Relaxed surfaces of MnCoAs2 (P-3m1)

Miller indices refer to the conventional cell with roughly a = 3.7 Å, c = 5.3 Å. A slab's termination, or an adsorbate's site, needn't be the most stable one. Unless it was free, the lattice is the bulk crystal's, which may come from another functional.

A (10-10) slab (6 As, 3 Co and 3 Mn atoms, net moment 10 μB), relaxed in RPBE:
12
Lattice="3.7461 0 0 0 5.2075 0 0 0 22.9313" pbc="T T F"
As 0 3.651 7.275
Mn 1.873 5.146 8.26
Co 1.873 2.635 8.43
As 0 1.4 9.233
As 1.873 3.776 10.465
Mn 0 0 11.466
Co 0 2.604 11.466
As 1.873 1.431 12.466
As 0 3.807 13.699
Co 1.873 2.572 14.501
Mn 1.873 0.061 14.671
As 0 1.556 15.656

A (10-10) slab with H added as an adsorbate (12 As, 6 Co, 1 H and 6 Mn atoms, net moment 20.7 μB), relaxed in RPBE with the first 14 atoms held:
25
Lattice="3.7461 5.2075 0 -3.7461 5.2075 0 0 0 22.9313" pbc="T T F"
As 0 3.651 6.025
As 0 8.859 6.025
Mn -1.873 5.146 7.01
Mn 1.873 5.146 7.01
Co -1.873 2.635 7.18
Co 1.873 2.635 7.18
As 0 1.4 7.983
As 0 6.608 7.983
As -1.873 3.776 9.215
As 1.873 3.776 9.215
Mn 0 0 10.216
Co 0 2.604 10.216
Mn 0 5.207 10.216
Co 0 7.811 10.216
As -1.873 6.619 11.234
As 1.873 6.675 11.253
As 0.028 3.771 12.409
As -0.028 8.978 12.409
Co -1.873 7.748 13.275
Co -1.873 2.634 13.383
Mn -1.873 5.211 13.438
Mn 1.873 5.288 13.446
As 0.04 1.518 14.442
As -0.04 6.726 14.442
H -1.873 3.729 14.536

A (10-10) slab with S added as an adsorbate (12 As, 6 Co, 6 Mn and 1 S atoms, net moment 20.7 μB), relaxed in RPBE with the first 14 atoms held:
25
Lattice="3.7461 5.2075 0 -3.7461 5.2075 0 0 0 22.9313" pbc="T T F"
As 0 3.651 6.025
As 0 8.859 6.025
Mn -1.873 5.146 7.01
Mn 1.873 5.146 7.01
Co -1.873 2.635 7.18
Co 1.873 2.635 7.18
As 0 1.4 7.983
As 0 6.608 7.983
As -1.873 3.776 9.215
As 1.873 3.776 9.215
Mn 0 0 10.216
Co 0 2.604 10.216
Mn 0 5.207 10.216
Co 0 7.811 10.216
As -1.873 6.639 11.257
As 1.873 6.676 11.259
As 0.039 3.775 12.399
As -0.04 8.982 12.398
Co -1.873 7.748 13.329
Mn -1.874 5.198 13.407
Co 1.872 7.81 13.363
Mn 1.873 5.281 13.482
As 0.05 1.535 14.487
As -0.05 6.74 14.487
S -1.877 3.889 15.185

A (10-10) slab (12 As, 6 Co and 6 Mn atoms, net moment 20.1 μB), relaxed in RPBE with the first 14 atoms held:
24
Lattice="3.7461 5.2075 0 -3.7461 5.2075 0 0 0 22.9313" pbc="T T F"
As 0 3.651 6.025
As 0 8.859 6.025
Mn -1.873 5.146 7.01
Mn 1.873 5.146 7.01
Co -1.873 2.635 7.18
Co 1.873 2.635 7.18
As 0 1.4 7.983
As 0 6.608 7.983
As -1.873 3.776 9.215
As 1.873 3.776 9.215
Mn 0 0 10.216
Co 0 2.604 10.216
Mn 0 5.207 10.216
Co 0 7.811 10.216
As -1.873 6.644 11.218
As 1.873 6.645 11.22
As 0 3.806 12.45
As -0.001 9.013 12.449
Co -1.873 7.775 13.259
Co 1.872 7.776 13.26
Mn -1.874 5.271 13.418
Mn 1.873 5.266 13.42
As 0 1.564 14.408
As 0 6.77 14.408
